Relaxed crystal structures

MgScZrN3 (P3112), relaxed in r2SCAN:
{"group": "P3_112", "cell": {"a": 5.511, "c": 7.811}, "sites": [["Zr", "3a", 0.8868, 0.1132, "1/3"], ["Sc", "3a", 0.2226, 0.7774, "1/3"], ["Mg", "3a", 0.5546, 0.4454, "1/3"], ["N", "3b", 0.8983, 0.1017, "5/6"], ["N", "3b", 0.2197, 0.7803, "5/6"], ["N", "3b", 0.5505, 0.4495, "5/6"]]}

Li12Mg3Zr6N14 (P-3), relaxed in r2SCAN:
{"group": "P-3", "cell": {"a": 8.713, "c": 5.489}, "sites": [["Mg", "1a", 0, 0, 0], ["Zr", "6g", 0.2775, 0.8602, 0.0225], ["N", "6g", 0.1952, 0.2452, 0.2233], ["N", "6g", 0.4735, 0.0989, 0.225], ["N", "2d", "1/3", "2/3", 0.236], ["Li", "6g", 0.1769, 0.234, 0.6225], ["Li", "6g", 0.4588, 0.0738, 0.6234], ["Mg", "2d", "1/3", "2/3", 0.6143]]}

Li13CuZr7N14 (P3), relaxed in r2SCAN:
{"group": "P3", "cell": {"a": 8.685, "c": 5.429}, "sites": [["Zr", "1a", 0, 0, 0], ["Zr", "3d", 0.2854, 0.8583, -0.0035], ["Zr", "3d", 0.7137, 0.1427, -0.0028], ["N", "3d", 0.1898, 0.2374, 0.2208], ["N", "3d", 0.8082, 0.7621, 0.775], ["N", "3d", 0.4762, 0.0958, 0.2204], ["N", "3d", 0.5278, 0.9098, 0.7744], ["N", "1b", "1/3", "2/3", 0.2253], ["N", "1c", "2/3", "1/3", 0.7744], ["Li", "3d", 0.1902, 0.2369, 0.6128], ["Li", "3d", 0.8087, 0.7614, 0.3818], ["Li", "3d", 0.4766, 0.0958, 0.6124], ["Li", "3d", 0.5248, 0.9057, 0.379], ["Cu", "1b", "1/3", "2/3", 0.6268], ["Li", "1c", "2/3", "1/3", 0.381]]}

Li4MgZr3N6 (R-3m), relaxed in r2SCAN:
{"group": "R-3m", "cell": {"a": 3.255, "c": 48.001}, "sites": [["Mg", "3a", 0, 0, 0], ["Zr", "6c", 0, 0, 0.3865], ["Zr", "3b", 0, 0, 0.5], ["N", "6c", 0, 0, 0.3054], ["N", "6c", 0, 0, 0.0785], ["N", "6c", 0, 0, 0.192], ["Li", "6c", 0, 0, 0.1231], ["Li", "6c", 0, 0, 0.2366]]}

Li14UZr6N14 (P-3), relaxed in r2SCAN:
{"group": "P-3", "cell": {"a": 8.753, "c": 5.442}, "sites": [["U", "1a", 0, 0, 0], ["Zr", "6g", 0.2897, 0.8559, -0.0022], ["N", "6g", 0.1926, 0.2404, 0.2237], ["N", "6g", 0.4782, 0.0956, 0.2246], ["N", "2d", "1/3", "2/3", 0.2228], ["Li", "6g", 0.1961, 0.2439, 0.6125], ["Li", "6g", 0.479, 0.0959, 0.6174], ["Li", "2d", "1/3", "2/3", 0.6134]]}

Li4MgZr3N6 (Cm), relaxed in r2SCAN:
{"group": "Cm", "cell": {"a": 5.697, "b": 9.884, "c": 5.444, "beta": 88.45}, "sites": [["Zr", "2a", 0, 0, 0.015], ["Zr", "4b", 0.0096, 0.3325, 0.0056], ["N", "2a", 0.3212, 0, 0.221], ["N", "4b", 0.3419, 0.327, 0.2147], ["N", "2a", 0.6751, 0, 0.792], ["N", "4b", 0.684, 0.3361, 0.7679], ["Mg", "2a", 0.3751, 0, 0.588], ["Li", "4b", 0.333, 0.3501, 0.6004], ["Li", "4b", 0.6624, 0.3231, 0.3811]]}

Li4MgZr3N6 (P3m1), relaxed in r2SCAN:
{"group": "P3m1", "cell": {"a": 3.281, "c": 16.391}, "sites": [["Zr", "1a", 0, 0, 0], ["N", "1b", "1/3", "2/3", 0.0646], ["Mg", "1b", "1/3", "2/3", 0.1822], ["N", "1c", "2/3", "1/3", 0.2558], ["Zr", "1a", 0, 0, 0.3341], ["N", "1b", "1/3", "2/3", 0.4038], ["Li", "1c", "2/3", "1/3", 0.4638], ["Li", "1b", "1/3", "2/3", 0.5419], ["N", "1c", "2/3", "1/3", 0.5887], ["Zr", "1a", 0, 0, 0.6667], ["N", "1b", "1/3", "2/3", 0.7364], ["Li", "1c", "2/3", "1/3", 0.7964], ["Li", "1b", "1/3", "2/3", 0.8746], ["N", "1c", "2/3", "1/3", 0.9214]]}
